Relaxed surfaces of La3SrLiZnSb2O12 (P1)

Miller indices refer to the conventional cell with roughly a = 5.6 Å, b = 5.7 Å, c = 8.0 Å, alpha = 90.0°, beta = 90.1°, gamma = 90.1°. A slab's termination, or an adsorbate's site, needn't be the most stable one. Unless it was free, the lattice is the bulk crystal's, which may come from another functional.

A (01-1) slab (18 La, 6 Li, 72 O, 12 Sb, 6 Sr and 6 Zn atoms), relaxed in r2SCAN with the first 44 atoms held:
120
Lattice="9.8173 0 0 -0.0136 11.2722 0 0 0 29.5744" pbc="T T F"
Li 7.323 2.809 12.471
Zn 2.34 5.609 12.462
Li 7.316 8.445 12.471
Zn 2.333 11.246 12.462
O 1.394 3.882 13.233
O 1.387 9.518 13.233
Sr 8.978 5.559 13.451
Sr 8.971 11.195 13.451
O 4.077 5.161 13.572
O 4.07 10.797 13.572
O 6.01 1.538 13.654
O 6.752 4.46 13.676
O 6.004 7.174 13.654
O 6.746 10.096 13.676
O 8.889 2.378 13.813
La 3.902 2.753 13.837
O 8.883 8.014 13.813
La 3.895 8.389 13.837
O 1.729 1.218 14.056
O 1.722 6.854 14.056
Sb 0.714 2.796 14.773
Sb 5.62 5.606 14.801
Sb 0.707 8.432 14.773
Sb 5.613 11.243 14.801
O 9.606 4.358 15.585
O 9.599 9.994 15.585
La 7.35 2.857 15.695
La 7.343 8.493 15.695
O 2.354 3.27 15.773
O 2.348 8.906 15.773
O 4.405 1.109 15.856
O 5.205 4.009 15.874
O 4.398 6.745 15.856
O 5.198 9.645 15.874
O 7.162 0.454 15.989
O 7.155 6.091 15.989
La 2.259 0.016 16.153
La 2.252 5.652 16.153
O 0.145 1.629 16.318
O 0.138 7.265 16.318
Li 4.015 2.806 17.113
Zn 8.849 5.607 17.104
Li 4.008 8.442 17.113
Zn 8.842 11.243 17.104
Li 0.738 8.439 8.319
O 4.551 3.929 8.492
Zn 5.769 5.315 8.48
O 7.549 4.973 8.681
Sr 2.534 5.439 8.798
O 4.745 9.56 8.801
Sr 2.759 11.212 8.867
O 9.245 7.343 9.05
O 7.443 10.803 9.045
O 0.435 4.533 9.112
O 0.506 10.089 9.134
O 9.374 1.628 9.184
O 2.443 2.3 9.245
O 2.342 7.872 9.167
La 7.289 2.555 9.304
La 7.128 8.568 9.319
O 5.033 6.816 9.371
O 5.118 1.297 9.468
Sb 8.949 5.626 9.999
Sb 4.071 2.814 10.126
Sb 3.976 8.403 10.117
Sb 9.032 11.216 10.102
La 0.84 2.873 10.929
O 3.145 4.397 10.942
O 3.051 9.941 10.985
O 5.715 3.388 11.08
O 8.482 4.009 11.102
O 7.646 6.685 11.092
La 0.82 8.462 11.127
O 8.518 9.609 11.224
O 7.735 1.055 11.271
O 5.617 8.771 11.252
O 0.651 0.437 11.432
O 0.566 6.113 11.397
La 5.603 11.236 11.408
La 5.556 5.708 11.583
O 3.55 1.643 11.727
O 3.424 7.244 11.687
O 7.838 3.901 17.915
O 7.828 9.624 17.947
Sr 5.636 11.134 17.94
O 0.795 5.156 18.136
Sr 5.671 5.604 18.08
O 2.685 1.569 18.416
La 0.631 2.79 18.36
O 3.419 4.493 18.365
O 2.665 7.213 18.427
O 5.524 8.091 18.369
O 3.446 10.197 18.401
O 0.698 10.822 18.416
La 0.569 8.375 18.534
O 8.146 6.887 18.624
O 8.311 1.286 18.668
O 5.604 2.237 18.662
Sb 7.129 8.469 19.416
Sb 7.295 2.797 19.501
Sb 2.165 5.601 19.549
Sb 2.357 0.02 19.622
La 4.082 3.181 20.273
O 6.315 4.3 20.283
La 4.001 8.286 20.271
O 6.124 9.997 20.266
O 8.938 3.437 20.403
O 0.761 6.633 20.419
O 8.786 8.896 20.382
O 1.859 3.886 20.474
La 8.878 11.181 20.498
O 1.005 1.119 20.611
O 2.012 9.632 20.577
La 8.396 5.803 20.703
O 3.682 6.016 20.679
O 6.516 7.249 20.796
O 3.775 0.781 20.859
Zn 5.564 0.369 20.99
O 7.048 1.493 21.072
Li 0.648 2.819 21.281

A (01-1) slab (9 La, 3 Li, 36 O, 6 Sb, 3 Sr and 3 Zn atoms), relaxed in r2SCAN with the first 20 atoms held:
60
Lattice="5.6361 0 0 0.0118 9.8173 0 0 0 28.7794" pbc="T T F"
Zn 0.029 2.346 12.462
Li 2.836 7.326 12.471
O 1.756 1.398 13.233
Sr 0.088 8.985 13.451
O 0.48 4.083 13.572
O 4.105 6.012 13.654
O 1.185 6.758 13.676
La 2.888 3.906 13.837
O 3.269 8.892 13.813
O 4.42 1.73 14.056
Sb 2.841 0.718 14.773
Sb 0.036 5.626 14.801
O 1.29 9.611 15.585
La 2.788 7.353 15.695
O 2.369 2.358 15.773
O 4.532 4.406 15.856
O 1.634 5.21 15.874
O 5.19 7.162 15.989
La 5.623 2.259 16.153
O 4.008 0.147 16.318
Li 2.919 0.783 8.28
Zn 0.296 5.685 8.363
O 1.651 4.426 8.481
O 0.655 7.488 8.688
O 4.123 9.357 8.935
O 1.299 0.382 8.997
Sr 0.097 2.447 9.056
O 3.342 2.345 9.159
O 4.338 5.147 9.238
La 2.992 7.311 9.283
Sb 2.853 4.014 10.034
Sb 0.131 8.99 9.954
O 1.386 3.099 10.99
O 2.357 5.699 10.971
O 4.649 7.732 11.042
O 1.723 8.501 11.06
O 5.276 0.678 11.21
La 2.846 0.838 11.249
O 4.117 3.53 11.52
La 5.639 5.578 11.681
Li 2.788 3.978 17.211
Zn 0.081 8.897 17.233
O 1.786 7.891 17.749
O 0.563 0.862 18.064
O 1.151 3.462 18.222
Sr 0.013 5.61 18.223
O 4.146 2.686 18.262
O 3.204 5.606 18.339
La 2.944 0.639 18.638
O 4.437 8.24 18.665
Sb 2.794 7.238 19.382
Sb 0.102 2.297 19.492
O 1.261 6.338 20.176
La 2.864 4.163 20.291
O 2.199 8.877 20.295
O 4.781 0.831 20.38
O 1.837 2.06 20.37
O 5.112 3.804 20.529
O 4.004 6.665 20.803
La 5.56 8.44 20.791

A (011) slab (18 La, 6 Li, 72 O, 12 Sb, 6 Sr and 6 Zn atoms), relaxed in r2SCAN with the first 44 atoms held:
120
Lattice="9.8199 0 0 -0.0111 11.2722 0 0 0 29.6262" pbc="T T F"
Li 9.082 2.823 12.461
Zn 4.138 5.624 12.525
Li 9.077 8.459 12.461
Zn 4.132 11.26 12.525
O 0.215 4.475 13.391
O 0.209 10.111 13.391
La 2.319 2.874 13.486
La 2.314 8.51 13.486
O 5.449 1.234 13.627
O 7.275 3.287 13.593
O 5.443 6.871 13.627
O 7.269 8.923 13.593
O 4.56 3.897 13.673
O 4.554 9.533 13.673
La 7.604 0.034 13.811
O 2.538 0.472 13.762
La 7.599 5.67 13.811
O 2.532 6.108 13.762
O 9.774 1.554 14.089
O 9.768 7.191 14.089
Sb 5.795 2.814 14.818
Sb 0.909 5.624 14.827
Sb 5.789 8.45 14.818
Sb 0.903 11.26 14.827
O 1.788 4.028 15.571
O 1.783 9.664 15.571
O 7.07 1.648 15.861
O 9.064 5.179 15.886
Sr 4.037 5.577 15.853
O 7.065 7.285 15.861
O 9.059 10.815 15.886
Sr 4.031 11.213 15.853
O 6.259 4.377 15.957
O 6.254 10.013 15.957
O 4.352 2.396 16.058
La 9.259 2.771 16.14
O 4.346 8.032 16.058
La 9.253 8.407 16.14
O 1.513 1.129 16.325
O 1.507 6.765 16.325
Li 2.572 2.827 17.101
Li 2.567 8.464 17.101
Zn 7.448 5.628 17.166
Zn 7.442 11.264 17.166
Li 5.777 8.608 8.441
Zn 0.877 11.162 8.495
O 1.232 9.374 8.773
O 7.041 9.897 8.792
O 6.67 4.363 8.861
O 2.227 1.042 9.048
O 3.997 3.144 9.017
La 8.707 3.068 8.952
O 4.128 9.129 9.018
O 9.108 0.655 9.083
O 1.079 3.73 9.103
O 8.959 6.017 9.144
O 2.366 6.777 9.067
La 4.392 0.173 9.306
La 4.234 5.436 9.27
La 9.012 8.297 9.3
O 6.492 1.454 9.391
O 6.277 7.118 9.393
Sb 2.587 8.435 10.036
Sb 2.439 2.762 10.091
Sb 7.509 11.241 10.142
Sb 7.338 5.637 10.169
O 8.277 4.076 11.01
O 8.476 9.797 11.042
Sr 0.779 5.52 11.08
O 3.751 1.609 11.247
O 2.991 4.373 11.223
O 0.971 8.065 11.163
O 2.901 10.027 11.236
O 5.81 10.802 11.215
O 5.748 5.187 11.312
O 3.736 7.371 11.341
Sr 0.78 0.026 11.448
O 1.09 2.4 11.464
La 5.942 2.759 11.499
O 8.032 1.181 11.629
O 7.969 6.905 11.568
La 5.875 8.407 11.55
O 3.595 9.925 18.121
O 8.732 1.325 18.204
La 5.681 2.864 18.182
O 3.508 4.303 18.202
O 7.935 9.53 18.159
O 5.833 0.474 18.338
O 0.721 3.363 18.326
O 7.85 3.964 18.328
La 1.009 5.688 18.29
O 5.738 6.066 18.342
O 8.744 6.868 18.271
La 5.732 8.499 18.264
O 0.824 8.81 18.272
La 0.961 0.019 18.546
O 3.189 1.453 18.489
O 3.045 7.007 18.585
Sb 4.223 0.032 19.442
Sb 9 2.841 19.55
Sb 4.133 5.637 19.52
Sb 9.089 8.484 19.498
O 5.162 9.839 20.279
O 0.524 1.754 20.443
La 2.622 2.679 20.389
O 5.162 4.201 20.363
Sr 7.164 5.765 20.437
O 7.473 8.108 20.432
La 2.762 8.592 20.378
O 9.553 10.127 20.369
O 2.542 10.909 20.413
O 7.439 2.273 20.505
Sr 7.338 11.078 20.49
O 2.462 5.062 20.613
O 0.611 7.368 20.589
O 4.673 1.454 20.723
O 9.251 4.483 20.707
O 4.623 7.06 20.712
Li 5.859 2.721 21.22
Zn 0.776 5.623 21.248

A (1-12) slab (12 La, 4 Li, 48 O, 8 Sb, 4 Sr and 4 Zn atoms), relaxed in r2SCAN with the first 32 atoms held:
80
Lattice="8.0153 0 0 0.0813 11.3257 0 0 0 27.1199" pbc="T T F"
O 2.93 0.633 11.667
La 3.18 9.321 12.002
La 7.252 9.286 12.041
Li 5.012 6.362 12.141
Sb 0.98 0.734 12.176
Zn 5.008 0.752 12.178
O 2.958 5.943 12.204
Sb 1.042 6.392 12.156
O 7.132 6.853 12.193
La 2.782 3.511 12.31
Sr 6.925 3.471 12.313
O 7.06 0.698 12.69
O 4.72 2.465 13.331
O 0.731 4.841 13.323
O 1.338 10.392 13.26
O 4.594 8.036 13.479
O 1.394 1.947 13.641
O 1.279 7.507 13.826
O 4.776 10.803 13.825
O 5.318 5.177 13.905
O 6.974 9.119 14.496
La 7.142 6.482 14.831
La 3.199 6.447 14.871
O 6.921 3.104 15.033
Li 0.959 3.523 14.97
Sb 5.005 3.553 14.985
O 3.079 4.014 15.022
Zn 1.036 9.239 15.007
Sb 5.024 9.22 15.005
Sr 2.873 0.632 15.142
La 6.744 0.672 15.139
O 3.088 9.185 15.519
O 4.856 2.219 8.01
O 5.399 10.843 8.205
O 4.95 5.314 8.342
O 1.168 1.662 8.361
La 7.058 1.089 9.003
La 3.185 0.92 9.091
O 7.071 3.63 9.09
Sb 5.056 3.611 9.319
O 6.996 8.681 9.282
Zn 1.033 3.371 9.421
Sb 5.147 9.364 9.361
O 3.184 9.66 9.364
Sr 3.063 6.17 9.607
La 6.75 6.234 9.573
Li 1.125 9.344 9.615
O 3.058 3.589 9.782
O 4.779 7.688 10.335
O 0.824 5.346 10.448
O 5.341 1.995 10.563
O 0.559 10.898 10.617
O 5.307 4.812 10.911
O 1.36 8.019 11.034
O 0.774 2.378 11.126
O 5.339 10.313 11.05
O 5.26 7.49 15.951
O 0.758 10.98 16.08
O 4.696 1.995 16.172
O 0.69 5.121 16.214
O 0.643 7.862 16.536
O 5.5 10.407 16.5
O 5.161 4.618 16.717
O 1.232 2.321 16.824
O 2.94 6.222 17.347
Li 4.794 0.592 17.512
La 2.928 3.762 17.495
La 7.238 3.675 17.584
O 2.863 0.41 17.843
Sb 0.91 0.58 17.776
Sb 0.93 6.349 17.835
Zn 5.034 6.634 17.755
O 7.08 1.264 17.862
O 6.972 6.168 18.072
La 2.833 9.057 18.12
Sr 7.012 8.929 18.299
O 1.159 4.579 18.752
O 4.734 8.236 18.79
O 0.792 10.477 18.985
O 1.214 7.678 19.161

A (101) slab (9 La, 3 Li, 36 O, 6 Sb, 3 Sr and 3 Zn atoms), relaxed in r2SCAN with the first 22 atoms held:
60
Lattice="5.7001 0 0 -0.0012 9.7878 0 0 0 29.3998" pbc="T T F"
Zn 1.451 0.068 12.424
Li 4.266 4.92 12.373
O 1.526 2.003 13.195
O 4.139 6.927 13.221
Sr 4.101 1.686 13.624
O 0.292 4.501 13.631
La 1.664 6.517 13.565
O 5.474 9.352 13.598
O 3.017 4.278 13.997
O 2.627 9.124 14.021
Sb 1.45 3.309 14.708
Sb 4.276 8.221 14.712
O 0.165 7.195 15.416
O 5.577 2.428 15.491
La 1.175 0.149 15.846
O 2.565 2.156 15.85
La 4.505 4.937 15.798
O 3.104 6.976 15.765
O 4.448 9.529 16.145
O 1.345 4.662 16.208
Li 4.265 1.668 16.976
Zn 1.448 6.604 17.027
Zn 1.265 3.564 8.384
O 1.677 5.363 8.436
O 4.009 0.398 8.614
O 5.212 3.085 8.838
Sr 4.221 5.431 8.895
O 0.186 7.718 9.149
La 1.732 9.664 9.086
O 2.393 2.444 9.391
O 2.979 7.585 9.434
Sb 4.226 1.741 9.963
Sb 1.441 6.546 10.072
O 0.176 0.778 10.703
O 5.614 5.577 10.856
O 3.082 0.459 11.15
O 2.583 5.39 11.172
La 4.516 8.277 11.212
La 1.139 3.394 11.383
O 4.375 2.968 11.466
O 1.324 7.922 11.598
O 4.156 3.703 17.765
O 1.514 8.561 17.796
O 0.269 1.181 18.223
O 5.462 6.159 18.189
Sr 4.083 8.266 18.178
La 1.698 3.203 18.268
O 2.637 5.906 18.586
O 3.032 0.99 18.679
Sb 4.275 4.986 19.316
Sb 1.436 0.014 19.425
O 0.171 4.012 19.931
O 5.586 8.76 20.102
O 3.124 3.719 20.242
La 4.613 1.856 20.285
La 1.157 6.578 20.293
O 2.577 8.518 20.384
O 1.147 1.385 20.753
O 4.504 6.269 20.775
Li 4.18 8.039 21.062
